Relaxed surfaces of TiNb5C6 (C2/m)

Miller indices refer to the conventional cell with roughly a = 5.5 Å, b = 9.4 Å, c = 5.5 Å, beta = 109.5°. A slab's termination, or an adsorbate's site, needn't be the most stable one. Unless it was free, the lattice is the bulk crystal's, which may come from another functional.

A (111) slab (18 C, 15 Nb and 3 Ti atoms), relaxed in r2SCAN:
36
Lattice="5.4609 0 0 -1.8229 8.1378 0 0 0 22.7945" pbc="T T F"
C 5.361 0.035 7.442
C 1.739 4.107 7.413
Nb 0.79 2.067 7.605
Nb 2.608 6.174 7.603
C 4.585 2.801 8.397
C 0.961 6.918 8.414
Ti 3.73 0.774 8.562
Nb 0.081 4.84 8.56
C 1.831 1.62 9.328
Nb 2.825 3.629 9.312
Nb -0.854 7.69 9.335
C 3.625 5.701 9.353
C 4.551 0.408 10.37
C 0.885 4.481 10.382
Nb -0.029 2.425 10.494
Nb 1.819 6.534 10.511
Nb 2.731 1.219 11.397
C 3.651 3.287 11.391
Ti -0.911 5.288 11.397
C -0.012 7.288 11.404
Nb 0.03 0.013 12.301
Nb 1.82 4.041 12.284
C 0.911 2.029 12.425
C 2.754 6.095 12.413
C 0.014 4.874 13.442
C 3.631 0.818 13.467
Nb 4.493 2.885 13.459
Nb 0.814 6.946 13.483
Ti 1.732 1.664 14.233
Nb 3.558 5.736 14.235
C 2.678 3.658 14.381
C -0.946 7.774 14.398
Nb 4.672 0.371 15.189
Nb 1.031 4.401 15.191
C 0.101 2.403 15.353
C 1.9 6.469 15.382

A (111) slab with Cl added as an adsorbate (18 C, 1 Cl, 15 Nb and 3 Ti atoms), relaxed in r2SCAN with the first 20 atoms held:
37
Lattice="5.4609 0 0 -1.8229 8.1378 0 0 0 22.7945" pbc="T T F"
C 5.361 0.035 6.192
C 1.739 4.107 6.163
Nb 0.79 2.067 6.355
Nb 2.608 6.174 6.353
C 4.585 2.801 7.147
C 0.961 6.918 7.164
Ti 3.73 0.774 7.312
Nb 0.081 4.84 7.31
C 1.831 1.62 8.078
Nb 2.825 3.629 8.062
C 3.625 5.701 8.103
Nb -0.854 7.69 8.085
C 4.551 0.408 9.12
C 0.885 4.481 9.132
Nb -0.029 2.425 9.244
Nb 1.819 6.534 9.261
Nb 2.731 1.219 10.147
C 3.651 3.287 10.141
Ti -0.911 5.288 10.147
C -0.012 7.288 10.154
Nb 1.822 4.021 11.036
Nb 0.038 0.027 11.059
C 0.927 2.018 11.18
C 2.765 6.094 11.153
C 3.621 0.824 12.22
Nb 4.525 2.873 12.2
C 0.016 4.867 12.182
Nb 0.819 6.935 12.233
Nb 3.568 5.769 12.979
Ti 1.741 1.604 13.097
C 2.689 3.67 13.111
C -0.944 7.759 13.161
Nb 1.044 4.391 13.933
Nb 4.582 0.397 13.972
C 0.083 2.445 14.032
C 1.886 6.43 14.061
Cl 2.805 1.202 15.518

A (111) slab with Cl added as an adsorbate (18 C, 1 Cl, 15 Nb and 3 Ti atoms), relaxed in r2SCAN with the first 20 atoms held:
37
Lattice="5.4609 0 0 -1.8229 8.1378 0 0 0 22.7945" pbc="T T F"
C 5.361 0.035 6.192
C 1.739 4.107 6.163
Nb 0.79 2.067 6.355
Nb 2.608 6.174 6.353
C 4.585 2.801 7.147
C 0.961 6.918 7.164
Ti 3.73 0.774 7.312
Nb 0.081 4.84 7.31
C 1.831 1.62 8.078
Nb 2.825 3.629 8.062
C 3.625 5.701 8.103
Nb -0.854 7.69 8.085
C 4.551 0.408 9.12
C 0.885 4.481 9.132
Nb -0.029 2.425 9.244
Nb 1.819 6.534 9.261
Nb 2.731 1.219 10.147
C 3.651 3.287 10.141
Ti -0.911 5.288 10.147
C -0.012 7.288 10.154
Nb 1.837 4.067 11.042
Nb -1.798 8.124 11.054
C 0.924 2.029 11.159
C 2.763 6.085 11.165
C 3.637 0.815 12.207
Nb 4.495 2.869 12.204
C 0.006 4.883 12.197
Nb 0.856 6.951 12.227
Ti 1.754 1.702 12.973
C 2.685 3.644 13.147
Nb 3.556 5.682 13.079
C -0.933 7.78 13.13
Nb 4.697 0.379 13.934
C 0.102 2.375 14.041
Nb 0.945 4.415 13.974
C 1.9 6.528 14.054
Cl -0.798 5.224 15.571
